Relaxed surfaces of Pt3Cu2B (P4332)

Miller indices refer to the conventional cell with roughly a = 6.8 Å. A slab's termination, or an adsorbate's site, needn't be the most stable one. Unless it was free, the lattice is the bulk crystal's, which may come from another functional.

A (110) slab with H2O added as an adsorbate (8 B, 16 Cu, 2 H, 1 O and 24 Pt atoms), relaxed in r2SCAN with the first 24 atoms held:
51
Lattice="6.7625 0 0 0 9.5636 0 0 0 23.1192" pbc="T T F"
Pt 4.901 0.315 6.077
Pt 0.17 2.076 6.077
Cu 6.481 4.569 6.25
Cu 5.354 7.386 6.25
Cu 4.547 2.896 6.68
Cu 0.525 9.059 6.68
Pt 2.14 3.914 7.109
Pt 2.932 8.041 7.109
B 2.536 5.977 7.163
Pt 2.536 1.195 7.28
Pt 4.434 5.385 7.573
Pt 0.638 6.57 7.573
B 4.206 0.074 7.953
B 0.866 2.317 7.953
Pt 5.917 1.195 8.668
Pt 6.486 3.93 8.848
Pt 5.349 8.025 8.848
B 5.917 5.977 9.015
Cu 3.805 2.94 9.101
Cu 1.267 9.015 9.101
Cu 2.141 4.764 9.649
Cu 2.931 7.191 9.649
Pt 3.741 0.34 10.078
Pt 1.33 2.05 10.078
Pt 4.715 5.161 10.549
Pt 0.392 6.877 10.511
Cu 5.554 2.393 10.974
Cu 6.365 9.539 10.967
Cu 0.404 4.25 11.524
Cu 4.647 7.727 11.494
B 2.513 1.151 11.604
Pt 3.163 3.2 11.715
Pt 2.04 8.676 11.894
Pt 2.504 5.925 11.955
B 0.736 7.076 12.61
B 4.184 4.819 12.698
Pt 1.018 1.848 12.98
Pt 4 0.667 13.091
Pt 5.856 5.962 13.334
B 5.93 1.187 13.44
Pt 5.474 3.253 13.537
Pt 6.254 8.683 13.481
Cu 3.852 7.7 13.898
Cu 1.106 4.297 13.971
Cu 3.028 2.659 14.353
Cu 1.92 9.413 14.443
Pt 1.472 6.863 14.482
Pt 3.501 5.12 14.572
H 0.687 1.243 16.053
O 1.208 0.473 16.33
H 0.549 9.373 16.574

A (110) slab with H2O added as an adsorbate (8 B, 16 Cu, 2 H, 1 O and 24 Pt atoms), relaxed in r2SCAN with the first 24 atoms held:
51
Lattice="6.7625 0 0 0 9.5636 0 0 0 23.1192" pbc="T T F"
Pt 4.901 0.315 6.077
Pt 0.17 2.076 6.077
Cu 6.481 4.569 6.25
Cu 5.354 7.386 6.25
Cu 4.547 2.896 6.68
Cu 0.525 9.059 6.68
Pt 2.14 3.914 7.109
Pt 2.932 8.041 7.109
B 2.536 5.977 7.163
Pt 2.536 1.195 7.28
Pt 4.434 5.385 7.573
Pt 0.638 6.57 7.573
B 4.206 0.074 7.953
B 0.866 2.317 7.953
Pt 5.917 1.195 8.668
Pt 6.486 3.93 8.848
Pt 5.349 8.025 8.848
B 5.917 5.977 9.015
Cu 3.805 2.94 9.101
Cu 1.267 9.015 9.101
Cu 2.141 4.764 9.649
Cu 2.931 7.191 9.649
Pt 3.741 0.34 10.078
Pt 1.33 2.05 10.078
Pt 4.578 5.224 10.477
Pt 0.476 6.798 10.469
Cu 5.573 2.329 10.971
Cu 6.408 9.503 10.98
Cu 0.337 4.228 11.498
Cu 4.688 7.728 11.486
B 2.428 1.067 11.596
Pt 3.213 3.124 11.685
Pt 2.123 8.575 11.85
Pt 2.401 5.77 12.131
B 0.579 7.263 12.534
B 4.243 4.796 12.577
Pt 0.987 1.898 12.948
Pt 3.993 0.706 13.064
Pt 5.844 5.978 13.266
B 5.934 1.199 13.474
Pt 5.428 3.254 13.526
Pt 6.192 8.715 13.585
Cu 3.817 7.75 13.882
Cu 1.032 4.323 13.985
Cu 2.961 2.665 14.338
Cu 1.862 9.469 14.311
Pt 1.42 6.944 14.398
Pt 3.48 5.163 14.484
H 5.039 4.304 16.423
H 5.122 5.826 16.421
O 4.499 5.096 16.559

A (110) slab with NH3 added as an adsorbate (8 B, 16 Cu, 3 H, 1 N and 24 Pt atoms), relaxed in r2SCAN with the first 24 atoms held:
52
Lattice="6.7625 0 0 0 9.5636 0 0 0 23.1192" pbc="T T F"
Pt 4.901 0.315 6.077
Pt 0.17 2.076 6.077
Cu 6.481 4.569 6.25
Cu 5.354 7.386 6.25
Cu 4.547 2.896 6.68
Cu 0.525 9.059 6.68
Pt 2.14 3.914 7.109
Pt 2.932 8.041 7.109
B 2.536 5.977 7.163
Pt 2.536 1.195 7.28
Pt 4.434 5.385 7.573
Pt 0.638 6.57 7.573
B 4.206 0.074 7.953
B 0.866 2.317 7.953
Pt 5.917 1.195 8.668
Pt 6.486 3.93 8.848
Pt 5.349 8.025 8.848
B 5.917 5.977 9.015
Cu 3.805 2.94 9.101
Cu 1.267 9.015 9.101
Cu 2.141 4.764 9.649
Cu 2.931 7.191 9.649
Pt 3.741 0.34 10.078
Pt 1.33 2.05 10.078
Pt 4.581 5.22 10.477
Pt 0.476 6.787 10.476
Cu 5.571 2.35 10.968
Cu 6.393 9.511 10.98
Cu 0.365 4.232 11.505
Cu 4.678 7.726 11.489
B 2.439 1.079 11.596
Pt 3.198 3.134 11.691
Pt 2.1 8.585 11.828
Pt 2.439 5.797 12.151
B 0.578 7.262 12.537
B 4.257 4.789 12.575
Pt 0.99 1.88 12.96
Pt 3.984 0.697 13.065
Pt 5.844 5.976 13.272
B 5.924 1.194 13.456
Pt 5.436 3.251 13.518
Pt 6.191 8.711 13.584
Cu 3.808 7.748 13.878
Cu 1.033 4.315 13.979
Cu 2.967 2.667 14.328
Cu 1.861 9.45 14.312
Pt 1.41 6.932 14.411
Pt 3.472 5.167 14.509
N 4.289 5.101 16.504
H 5.103 5.708 16.47
H 4.602 4.165 16.732
H 3.653 5.432 17.219

A (110) slab with NH3 added as an adsorbate (8 B, 16 Cu, 3 H, 1 N and 24 Pt atoms), relaxed in r2SCAN with the first 24 atoms held:
52
Lattice="6.7625 0 0 0 9.5636 0 0 0 23.1192" pbc="T T F"
Pt 4.901 0.315 6.077
Pt 0.17 2.076 6.077
Cu 6.481 4.569 6.25
Cu 5.354 7.386 6.25
Cu 4.547 2.896 6.68
Cu 0.525 9.059 6.68
Pt 2.14 3.914 7.109
Pt 2.932 8.041 7.109
B 2.536 5.977 7.163
Pt 2.536 1.195 7.28
Pt 4.434 5.385 7.573
Pt 0.638 6.57 7.573
B 4.206 0.074 7.953
B 0.866 2.317 7.953
Pt 5.917 1.195 8.668
Pt 6.486 3.93 8.848
Pt 5.349 8.025 8.848
B 5.917 5.977 9.015
Cu 3.805 2.94 9.101
Cu 1.267 9.015 9.101
Cu 2.141 4.764 9.649
Cu 2.931 7.191 9.649
Pt 3.741 0.34 10.078
Pt 1.33 2.05 10.078
Pt 4.718 5.083 10.545
Pt 0.368 6.843 10.547
Cu 6.301 0.012 10.954
Cu 5.471 2.405 10.967
Cu 0.397 4.239 11.495
Cu 4.683 7.735 11.512
B 2.623 1.273 11.645
Pt 2.974 3.318 11.804
Pt 1.945 8.805 11.769
Pt 2.597 6.09 11.939
B 4.242 4.926 12.662
B 0.853 7.036 12.667
Pt 0.809 1.683 12.935
Pt 4.206 0.586 12.99
Pt 5.448 3.265 13.449
Pt 5.925 5.982 13.391
Pt 6.418 8.691 13.459
Cu 1.109 4.228 13.897
Cu 3.961 7.668 13.928
B 5.877 1.205 14.128
Cu 2.941 2.473 14.239
Cu 2.121 9.406 14.288
Pt 3.481 5.007 14.526
Pt 1.575 6.879 14.547
N 5.894 1.22 15.736
H 5.451 0.377 16.1
H 0.098 1.26 16.061
H 5.395 2.047 16.07

A (110) slab (8 B, 16 Cu and 24 Pt atoms), relaxed in r2SCAN with the first 24 atoms held:
48
Lattice="6.7625 0 0 0 9.5636 0 0 0 23.1192" pbc="T T F"
Pt 4.901 0.315 6.077
Pt 0.17 2.076 6.077
Cu 6.481 4.569 6.25
Cu 5.354 7.386 6.25
Cu 4.547 2.896 6.68
Cu 0.525 9.059 6.68
Pt 2.14 3.914 7.109
Pt 2.932 8.041 7.109
B 2.536 5.977 7.163
Pt 2.536 1.195 7.28
Pt 4.434 5.385 7.573
Pt 0.638 6.57 7.573
B 4.206 0.074 7.953
B 0.866 2.317 7.953
Pt 5.917 1.195 8.668
Pt 6.486 3.93 8.848
Pt 5.349 8.025 8.848
B 5.917 5.977 9.015
Cu 3.805 2.94 9.101
Cu 1.267 9.015 9.101
Cu 2.141 4.764 9.649
Cu 2.931 7.191 9.649
Pt 3.741 0.34 10.078
Pt 1.33 2.05 10.078
Pt 4.708 5.138 10.544
Pt 0.357 6.836 10.54
Cu 5.537 2.4 10.966
Cu 6.326 9.539 10.971
Cu 0.42 4.231 11.523
Cu 4.645 7.721 11.515
B 2.513 1.167 11.606
Pt 3.135 3.212 11.746
Pt 1.991 8.685 11.776
Pt 2.513 5.942 11.959
B 4.218 4.84 12.678
B 0.805 7.094 12.662
Pt 1.044 1.809 13.031
Pt 4.015 0.617 13.051
Pt 5.896 5.966 13.336
B 5.925 1.183 13.447
Pt 5.504 3.25 13.508
Pt 6.293 8.683 13.509
Cu 3.884 7.681 13.921
Cu 1.144 4.281 13.953
Cu 3.081 2.613 14.366
Cu 1.943 9.362 14.353
Pt 1.505 6.857 14.536
Pt 3.536 5.1 14.556
